Relaxed structures: P4/nmm PrSF(001) on I4/mmm CaO2(001)

5 cells of PrSF(001) on 8 of CaO2(001), with [2-10] along [110]; the film is strained by +4.2% and +4.2% in the plane and −4.7% along its normal. The learned potential PET-MAD placed the film on the substrate, for up to three pairs of terminations. DFT then relaxed up to 6 Å on each side of the interface, with the rest of the substrate held and the rest of the film rigid, and the same atoms of each slab alone.

The interface (48 Ca, 30 F, 96 O, 30 Pr and 30 S atoms), relaxed in r2SCAN+rVV10:
234
Lattice="6.5462 6.5462 0 -6.5462 6.5462 0 0 0 51.84" pbc="T T F"
O -0.003 3.264 6.533
O -3.276 6.537 6.533
O -0.002 6.537 6.533
O 3.271 6.537 6.533
O -3.276 9.81 6.533
O -0.003 9.81 6.533
O 3.271 9.81 6.533
O -0.002 13.084 6.533
Ca -1.639 4.902 7.356
Ca 1.634 4.902 7.356
Ca -4.912 8.175 7.356
Ca -1.639 8.175 7.356
Ca 1.634 8.175 7.356
Ca 4.907 8.176 7.356
Ca -1.639 11.449 7.356
Ca 1.634 11.449 7.356
O 0 3.267 8.042
O -3.273 6.54 8.042
O 0 6.54 8.042
O 3.273 6.54 8.042
O -3.273 9.813 8.042
O 0 9.813 8.042
O 3.273 9.813 8.042
O 0 13.086 8.042
O 1.622 1.641 9.895
O -1.651 4.914 9.895
O 1.622 4.914 9.895
O 4.895 4.914 9.895
O -1.651 8.188 9.895
O 1.622 8.188 9.895
O 4.895 8.188 9.895
O 1.622 11.461 9.895
Ca -0.01 3.274 10.657
Ca 3.263 3.274 10.657
Ca -3.283 6.547 10.657
Ca -0.01 6.547 10.657
Ca 3.264 6.547 10.657
Ca 6.537 6.547 10.657
Ca -0.01 9.82 10.657
Ca 3.264 9.82 10.657
O -1.637 1.637 11.393
O 1.637 1.637 11.393
O -4.91 4.91 11.393
O -1.637 4.91 11.393
O 1.637 4.91 11.393
O 4.91 4.91 11.393
O -1.637 8.183 11.393
O 1.637 8.183 11.393
O 0 0 13.206
O -3.273 3.273 13.206
O 0 3.273 13.206
O 3.273 3.273 13.206
O -3.273 6.546 13.206
O 0 6.546 13.206
O 3.273 6.546 13.206
O 0 9.819 13.206
Ca -1.637 1.637 13.958
Ca 1.637 1.637 13.958
Ca -4.91 4.91 13.958
Ca -1.637 4.91 13.958
Ca 1.637 4.91 13.958
Ca 4.91 4.91 13.958
Ca -1.637 8.183 13.958
Ca 1.637 8.183 13.958
O 0 0 14.71
O -3.273 3.273 14.71
O 0 3.273 14.71
O 3.273 3.273 14.71
O -3.273 6.546 14.71
O 0 6.546 14.71
O 3.273 6.546 14.71
O 0 9.819 14.71
O -1.637 1.637 16.523
O 1.637 1.637 16.523
O -4.91 4.91 16.523
O -1.637 4.91 16.523
O 1.637 4.91 16.523
O 4.91 4.91 16.523
O -1.637 8.183 16.523
O 1.637 8.183 16.523
Ca 0 0 17.275
Ca -3.273 3.273 17.275
Ca 0 3.273 17.275
Ca 3.273 3.273 17.275
Ca -3.273 6.546 17.275
Ca 0 6.546 17.275
Ca 3.273 6.546 17.275
Ca 0 9.819 17.275
O -1.637 1.637 18.026
O 1.637 1.637 18.026
O -4.91 4.91 18.026
O -1.637 4.91 18.026
O 1.637 4.91 18.026
O 4.91 4.91 18.026
O -1.637 8.183 18.026
O 1.637 8.183 18.026
O 0 0 19.84
O -3.273 3.273 19.84
O 0 3.273 19.84
O 3.273 3.273 19.84
O -3.273 6.546 19.84
O 0 6.546 19.84
O 3.273 6.546 19.84
O 0 9.819 19.84
Ca 1.621 1.636 20.448
Ca 1.63 4.911 20.432
Ca 4.911 4.913 20.433
Ca -1.651 8.172 20.429
Ca -1.628 4.926 20.7
Ca -4.947 4.953 20.699
Ca 1.609 8.162 20.669
Ca 4.908 8.175 20.687
O 0.122 3.295 21.334
O 3.257 3.269 21.347
O 3.27 6.391 21.331
O -0.012 6.549 21.339
O 6.504 6.566 21.329
O -3.292 6.683 21.337
O -0.159 9.799 21.331
O 3.191 9.872 21.322
O -1.53 1.614 23.014
O -1.768 4.847 23.004
O 1.781 8.235 22.979
O 1.248 11.82 23.058
Ca 3.379 9.704 23.695
Ca 3.286 6.573 23.835
Ca 0.106 9.782 23.758
Ca -0.038 3.221 23.863
Ca -3.251 6.412 23.878
O 1.637 4.905 24.22
O -4.89 8.14 24.242
O -1.577 8.093 24.207
O -1.637 11.395 24.229
O 1.795 11.255 24.331
O -1.599 4.809 24.49
O 4.895 8.118 24.509
O 1.657 8.166 24.467
Ca 0.077 12.985 24.777
Ca 0.025 6.505 24.97
Ca -3.231 9.765 25.023
O 1.123 2.114 25.533
O 2.17 5.415 25.519
O -2.103 7.597 25.516
O -0.994 10.901 25.483
S -4.564 5.826 27.115
S -0.636 4.584 27.158
S 4.663 7.161 27.152
S 0.725 8.394 27.163
S -3.216 9.771 27.664
Pr 0.724 1.88 27.958
Pr 2.005 5.816 27.997
Pr -1.913 7.164 28.004
Pr -0.622 11.092 27.957
Pr 3.326 9.756 28.11
F -1.262 2.581 29.494
F 1.258 3.897 29.544
F -2.593 5.172 29.498
F 0.048 6.482 29.511
F -3.912 7.699 29.546
F 2.684 7.804 29.508
F 1.367 10.404 29.485
F 0.058 13.029 29.493
F 4.019 5.272 29.555
F -1.163 9.075 29.552
Pr -0.607 4.536 31.034
Pr -4.552 5.826 31.033
Pr 4.655 7.144 31.029
Pr 0.709 8.435 31.031
Pr -3.222 9.761 30.968
S 0.706 1.901 31.796
S 2.015 5.829 31.796
S -1.912 7.138 31.796
S 3.325 9.757 31.796
S -0.603 11.066 31.796
S -0.603 4.519 33.866
S -4.53 5.829 33.866
S 4.635 7.138 33.866
S 0.707 8.447 33.866
S -3.221 9.756 33.866
Pr 0.706 1.901 34.632
Pr 2.015 5.829 34.632
Pr -1.912 7.138 34.632
Pr 3.325 9.757 34.632
Pr -0.603 11.066 34.632
F -1.258 2.556 36.132
F 1.36 3.865 36.134
F -2.567 5.174 36.134
F 3.979 5.174 36.132
F 0.051 6.483 36.132
F -3.877 7.793 36.132
F 2.67 7.793 36.134
F -1.258 9.102 36.134
F 1.36 10.411 36.132
F 0.051 13.03 36.134
Pr -0.603 4.521 37.631
Pr -4.531 5.83 37.631
Pr 4.634 7.139 37.631
Pr 0.706 8.448 37.631
Pr -3.221 9.758 37.631
S 0.706 1.901 38.399
S 2.015 5.829 38.399
S -1.912 7.138 38.399
S 3.325 9.757 38.399
S -0.603 11.066 38.399
S -0.603 4.519 40.469
S -4.53 5.829 40.469
S 4.635 7.138 40.469
S 0.707 8.447 40.469
S -3.221 9.756 40.469
Pr 0.703 1.899 41.254
Pr 2.012 5.826 41.254
Pr -1.916 7.136 41.254
Pr 3.321 9.754 41.254
Pr -0.606 11.063 41.254
F -1.259 2.55 42.807
F 1.368 3.865 42.808
F -2.56 5.175 42.808
F 3.978 5.169 42.807
F 0.05 6.478 42.807
F -3.878 7.787 42.807
F 2.677 7.793 42.808
F -1.251 9.102 42.808
F 1.359 10.406 42.807
F 0.058 13.03 42.808
Pr -0.6 4.518 44.37
Pr -4.528 5.827 44.37
Pr 4.637 7.136 44.37
Pr 0.709 8.446 44.37
Pr -3.219 9.755 44.37
S 0.709 1.905 45.225
S 2.018 5.833 45.225
S -1.91 7.143 45.225
S 3.327 9.761 45.225
S -0.601 11.07 45.225

The strained slab of P4/nmm PrSF(001) alone (30 F, 30 Pr and 30 S atoms), relaxed in r2SCAN+rVV10:
90
Lattice="6.5462 6.5462 0 -6.5462 6.5462 0 0 0 32" pbc="T T F"
S -0.562 4.424 7.033
S -4.49 5.733 7.034
S 4.675 7.042 7.034
S 0.748 8.352 7.034
S -3.18 9.661 7.034
Pr 0.748 1.804 7.888
Pr 2.057 5.733 7.888
Pr -1.871 7.042 7.888
Pr 3.366 9.66 7.888
Pr -0.562 10.97 7.888
F -1.216 2.459 9.394
F 1.402 3.769 9.394
F -2.526 5.078 9.394
F 4.021 5.078 9.394
F 0.093 6.387 9.394
F -3.835 7.697 9.394
F 2.711 7.696 9.394
F -1.216 9.006 9.394
F 1.402 10.315 9.394
F 0.093 12.934 9.394
Pr -0.562 4.423 10.886
Pr -4.49 5.732 10.886
Pr 4.675 7.042 10.886
Pr 0.747 8.351 10.886
Pr -3.18 9.66 10.886
S 0.747 1.805 11.666
S 2.057 5.732 11.666
S -1.871 7.042 11.666
S 3.366 9.66 11.666
S -0.562 10.97 11.666
S -0.561 4.423 13.736
S -4.489 5.732 13.736
S 4.676 7.042 13.736
S 0.748 8.351 13.736
S -3.18 9.66 13.736
Pr 0.747 1.805 14.502
Pr 2.057 5.733 14.502
Pr -1.871 7.042 14.502
Pr 3.366 9.66 14.502
Pr -0.562 10.97 14.502
F -1.217 2.459 16.001
F 1.402 3.769 16.004
F -2.526 5.078 16.004
F 4.02 5.078 16.001
F 0.092 6.387 16.001
F -3.836 7.696 16.001
F 2.711 7.696 16.004
F -1.217 9.006 16.004
F 1.401 10.315 16.001
F 0.092 12.933 16.004
Pr -0.562 4.424 17.501
Pr -4.489 5.734 17.501
Pr 4.676 7.043 17.501
Pr 0.748 8.352 17.501
Pr -3.18 9.661 17.501
S 0.747 1.805 18.269
S 2.057 5.732 18.269
S -1.871 7.042 18.269
S 3.366 9.66 18.269
S -0.562 10.97 18.269
S -0.561 4.423 20.339
S -4.489 5.732 20.339
S 4.676 7.042 20.339
S 0.748 8.351 20.339
S -3.18 9.66 20.339
Pr 0.744 1.802 21.124
Pr 2.053 5.73 21.124
Pr -1.874 7.039 21.124
Pr 3.363 9.658 21.124
Pr -0.565 10.967 21.124
F -1.218 2.454 22.677
F 1.409 3.769 22.678
F -2.519 5.078 22.678
F 4.019 5.073 22.677
F 0.092 6.382 22.677
F -3.836 7.691 22.677
F 2.718 7.697 22.678
F -1.209 9.006 22.678
F 1.401 10.31 22.677
F 0.1 12.934 22.678
Pr -0.559 4.422 24.24
Pr -4.487 5.731 24.24
Pr 4.678 7.04 24.24
Pr 0.75 8.349 24.24
Pr -3.177 9.659 24.24
S 0.75 1.809 25.095
S 2.059 5.737 25.095
S -1.869 7.046 25.095
S 3.368 9.665 25.095
S -0.559 10.974 25.095
